Relaxed structures: I4/mmm Ba2ZrS4(001) on P-1 Mg2V2O7(010)

4 cells of Ba2ZrS4(001) on 2 of Mg2V2O7(010), with [010] along [100]; the film is strained by +3.9% and −1.0% in the plane and −0.5% along its normal. The learned potential PET-MAD placed the film on the substrate, for up to three pairs of terminations. DFT then relaxed up to 6 Å on each side of the interface, with the rest of the substrate held and the rest of the film rigid, and the same atoms of each slab alone.

The interface (24 Ba, 32 Mg, 112 O, 48 S, 32 V and 12 Zr atoms), relaxed in r2SCAN+rVV10:
260
Lattice="4.923 0 0 -0.4617 20.548 0 0 0 56" pbc="T T F"
O 3.651 6.496 6.608
O 0.959 16.77 6.608
O 0.828 4.541 6.906
O 3.058 14.815 6.906
O 2.112 9.638 7.06
O 4.343 19.912 7.06
O 3.275 1.698 7.311
O 0.583 11.972 7.311
Mg 2.213 3.339 7.647
V 4.575 5.521 7.601
Mg 3.523 8.284 7.644
Mg 4.443 13.613 7.647
V 1.882 15.795 7.601
Mg 0.831 18.558 7.644
V 3.833 0.293 8.044
V 1.14 10.568 8.044
O 0.322 6.905 8.522
O 2.552 17.179 8.522
O 3.541 4.525 8.562
O -0.201 9.642 8.593
O 0.849 14.799 8.562
O 2.029 19.916 8.593
O 2.676 8.094 9.431
O -0.017 18.368 9.431
O 4.856 0.701 9.504
O 1.529 2.942 9.451
O 2.164 10.975 9.504
O 3.759 13.216 9.451
V 1.302 7.221 9.955
V 3.533 17.495 9.955
V 0.685 1.934 10.498
Mg 2.928 4.213 10.521
Mg 3.815 9.348 10.526
V 2.915 12.208 10.498
Mg 0.236 14.487 10.521
Mg 1.122 19.622 10.526
O 1.729 5.773 10.566
O 3.96 16.047 10.566
O 0.33 8.04 11.089
O 2.56 18.314 11.089
O 4.227 2.744 11.215
O 1.535 13.018 11.215
O 1.766 0.925 11.361
O 3.996 11.199 11.361
O 4.107 5.251 11.834
O 1.415 15.525 11.834
O 1.684 3.433 12.052
O 3.914 13.707 12.052
O 2.953 8.487 12.224
O 0.261 18.761 12.224
Mg 3.009 1.974 12.733
V 0.252 4.233 12.7
Mg 4.419 7.114 12.74
Mg 0.316 12.248 12.733
V 2.482 14.507 12.7
Mg 1.727 17.388 12.74
O 4.213 0.418 12.856
O 1.521 10.692 12.856
V 2.02 9.242 13.438
V 4.25 19.516 13.438
O 0.945 5.619 13.586
O 3.176 15.893 13.586
O 4.389 3.264 13.832
O 1.696 13.538 13.832
O 0.665 8.324 13.949
O 2.896 18.598 13.949
O 3.351 6.908 14.5
O 0.659 17.182 14.5
O 2.32 1.694 14.618
O 4.551 11.968 14.618
O 3.071 9.613 14.863
O 0.379 19.887 14.863
V 1.996 5.99 15.011
V 4.227 16.264 15.011
O 2.495 4.54 15.593
O -0.197 14.814 15.593
V 1.534 0.725 15.749
Mg 3.7 2.984 15.716
Mg 4.521 8.118 15.709
V 3.765 10.999 15.749
Mg 1.008 13.258 15.716
Mg 1.828 18.392 15.709
O 1.063 6.745 16.225
O 3.294 17.019 16.225
O 0.102 1.525 16.398
O 2.333 11.799 16.398
O -0.077 9.968 16.606
O 2.153 20.242 16.606
O -0.045 4.024 17.006
O 2.186 14.298 17.006
O 2.468 2.193 17.214
O -0.224 12.467 17.214
O 3.737 7.248 17.387
O 1.045 17.522 17.387
Mg 3.793 0.734 17.895
V 1.036 2.994 17.863
Mg 0.28 5.875 17.902
Mg 1.101 11.008 17.895
V 3.267 13.268 17.863
Mg 2.511 16.149 17.902
O 2.305 9.453 18.019
O -0.387 19.727 18.019
V 2.804 8.002 18.601
V 0.112 18.276 18.601
O 1.729 4.379 18.749
O 3.96 14.653 18.749
O 0.25 2.025 18.994
O 2.481 12.299 18.994
O 1.45 7.085 19.111
O 3.68 17.359 19.111
O 4.136 5.668 19.663
O 1.443 15.942 19.663
O 3.104 0.454 19.78
O 0.412 10.728 19.78
O 3.856 8.374 20.025
O 1.163 18.648 20.025
V 2.781 4.751 20.174
V 0.088 15.025 20.174
O 3.28 3.3 20.756
O 0.587 13.574 20.756
Mg 4.484 1.745 20.879
Mg 0.382 6.878 20.872
V 4.549 9.759 20.912
Mg 1.792 12.019 20.879
Mg 2.613 17.152 20.872
V 1.857 20.034 20.912
O 1.848 5.505 21.388
O 4.079 15.78 21.388
O 0.876 0.255 21.572
O 3.147 10.58 21.579
O 0.68 8.74 21.788
O 2.951 19.002 21.754
O 0.704 2.772 22.152
O 3.016 13.073 22.219
O 3.209 0.941 22.373
O 4.434 5.903 22.448
O 0.604 11.23 22.356
O 1.858 16.311 22.62
V 1.777 1.749 23.024
O 3.001 8.137 22.99
V 4.137 12.06 23.036
Mg 0.97 4.604 23.061
Mg 1.929 9.796 23.051
Mg 3.36 14.934 23.094
Mg 4.102 20.041 23.091
O 0.517 18.564 23.41
V 3.476 6.701 23.607
O 2.451 3.17 23.861
O 0.015 13.389 23.907
V 0.972 17.054 23.87
O 0.965 0.873 24.191
O 2.134 5.84 24.24
O 3.42 11.125 24.218
O 4.508 16.166 24.312
O 4.71 4.536 24.905
O 4.624 7.166 24.886
O 2.454 14.533 24.905
O 3.28 19.929 24.915
O 1.411 9.659 24.974
O 2.042 17.236 25.324
V 3.353 3.585 25.36
V 1.052 13.665 25.358
V 0.42 8.516 25.761
O 3.941 2.168 25.929
V 2.356 18.93 25.944
Mg 1.018 5.722 25.99
Mg 0.04 0.491 26.075
Mg 2.812 10.746 26.137
Mg 3.509 15.8 26.091
O 1.5 12.28 26.167
O 2.232 4.197 26.497
O 0.196 14.554 26.48
O 0.939 19.673 26.501
O 4.157 9.295 26.605
O 1.422 7.589 26.762
O 3.247 18.614 27.276
S 4.189 0.878 28.598
S 4.172 5.718 28.583
S 3.352 11.25 28.607
S 3.277 15.859 28.56
Ba 1.568 3.274 28.949
Ba 0.94 13.483 28.893
Ba 0.841 18.676 28.963
Ba 1.25 8.349 29.174
Zr 3.94 0.69 31.138
Zr 3.862 5.782 31.115
S 3.711 8.4 31.136
S 0.992 16.098 31.132
S 3.422 18.649 31.095
S 1.491 0.648 31.157
S 3.867 3.247 31.219
S 1.412 5.812 31.195
S 1.119 10.949 31.174
Zr 3.588 11 31.171
Zr 3.457 16.072 31.158
S 3.562 13.533 31.259
Ba 1.375 3.256 33.359
Ba 1.259 8.393 33.359
Ba 1.144 13.53 33.359
Ba 1.028 18.667 33.359
S 3.894 0.687 33.715
S 3.778 5.824 33.715
S 3.663 10.961 33.715
S 3.547 16.098 33.715
S 1.375 3.256 36.424
S 1.259 8.393 36.424
S 1.144 13.53 36.424
S 1.028 18.667 36.424
Ba 3.894 0.688 36.779
Ba 3.778 5.825 36.779
Ba 3.663 10.962 36.779
Ba 3.547 16.099 36.779
S 1.432 0.687 38.99
Zr 1.375 3.256 38.989
S 3.836 3.256 38.99
S 1.316 5.824 38.99
Zr 1.259 8.393 38.989
S 3.721 8.393 38.99
S 1.201 10.961 38.99
Zr 1.144 13.53 38.989
S 3.605 13.53 38.99
S 1.085 16.098 38.99
Zr 1.029 18.667 38.989
S 3.49 18.667 38.99
Ba 3.894 0.687 41.2
Ba 3.779 5.824 41.2
Ba 3.663 10.961 41.2
Ba 3.548 16.098 41.2
S 1.375 3.256 41.556
S 1.259 8.393 41.556
S 1.144 13.53 41.556
S 1.028 18.667 41.556
S 3.894 0.687 44.265
S 3.778 5.824 44.265
S 3.663 10.961 44.265
S 3.547 16.098 44.265
Ba 1.374 3.256 44.62
Ba 1.259 8.393 44.62
Ba 1.144 13.53 44.62
Ba 1.028 18.667 44.62
S 1.435 0.682 46.82
S 3.842 3.252 46.839
S 1.319 5.819 46.82
S 3.727 8.389 46.839
S 1.204 10.956 46.82
S 3.611 13.526 46.839
S 1.088 16.093 46.82
S 3.496 18.663 46.839
Zr 3.898 0.685 46.866
Zr 3.782 5.822 46.866
Zr 3.667 10.96 46.866
Zr 3.551 16.096 46.866
Ba 1.383 3.252 48.938
Ba 1.268 8.389 48.938
Ba 1.152 13.526 48.938
Ba 1.037 18.663 48.938
S 3.888 0.684 49.388
S 3.772 5.821 49.388
S 3.657 10.958 49.388
S 3.542 16.095 49.388

The strained slab of I4/mmm Ba2ZrS4(001) alone (24 Ba, 48 S and 12 Zr atoms), relaxed in r2SCAN+rVV10:
84
Lattice="4.923 0 0 -0.4617 20.548 0 0 0 34.56" pbc="T T F"
S 3.88 0.659 6.882
S 3.765 5.796 6.882
S 3.649 10.933 6.882
S 3.534 16.07 6.882
Ba 1.363 3.23 7.333
Ba 1.248 8.367 7.333
Ba 1.133 13.504 7.333
Ba 1.017 18.641 7.333
S 1.419 0.662 9.448
Zr 3.881 0.66 9.406
S 3.827 3.229 9.433
S 1.304 5.799 9.448
Zr 3.765 5.797 9.406
S 3.711 8.366 9.433
S 1.189 10.936 9.448
Zr 3.65 10.934 9.406
S 3.596 13.503 9.433
S 1.073 16.073 9.448
Zr 3.534 16.071 9.406
S 3.481 18.64 9.433
Ba 1.362 3.233 11.649
Ba 1.246 8.37 11.649
Ba 1.131 13.507 11.649
Ba 1.016 18.644 11.649
S 3.881 0.664 12.004
S 3.765 5.801 12.004
S 3.65 10.938 12.004
S 3.535 16.075 12.004
S 1.362 3.232 14.713
S 1.246 8.369 14.713
S 1.131 13.506 14.713
S 1.015 18.643 14.713
Ba 3.881 0.664 15.069
Ba 3.765 5.801 15.069
Ba 3.65 10.938 15.069
Ba 3.534 16.075 15.069
S 1.419 0.664 17.28
Zr 1.362 3.232 17.279
S 3.823 3.233 17.279
S 1.303 5.801 17.28
Zr 1.246 8.369 17.279
S 3.708 8.37 17.279
S 1.188 10.938 17.28
Zr 1.131 13.506 17.279
S 3.592 13.507 17.279
S 1.073 16.075 17.28
Zr 1.016 18.643 17.279
S 3.477 18.643 17.279
Ba 3.881 0.664 19.49
Ba 3.766 5.801 19.49
Ba 3.65 10.938 19.49
Ba 3.535 16.075 19.49
S 1.362 3.233 19.845
S 1.246 8.37 19.845
S 1.131 13.507 19.845
S 1.015 18.644 19.845
S 3.881 0.664 22.554
S 3.766 5.801 22.554
S 3.65 10.938 22.554
S 3.535 16.075 22.554
Ba 1.361 3.233 22.91
Ba 1.246 8.37 22.91
Ba 1.131 13.507 22.91
Ba 1.015 18.644 22.91
S 1.422 0.659 25.109
S 3.829 3.228 25.129
S 1.306 5.796 25.109
S 3.714 8.365 25.129
S 1.191 10.933 25.109
S 3.598 13.502 25.129
S 1.075 16.07 25.109
S 3.483 18.639 25.129
Zr 3.885 0.662 25.156
Zr 3.769 5.799 25.156
Zr 3.654 10.936 25.156
Zr 3.538 16.073 25.156
Ba 1.37 3.229 27.227
Ba 1.255 8.366 27.227
Ba 1.139 13.502 27.227
Ba 1.024 18.64 27.227
S 3.875 0.66 27.678
S 3.76 5.798 27.678
S 3.644 10.935 27.678
S 3.529 16.072 27.678
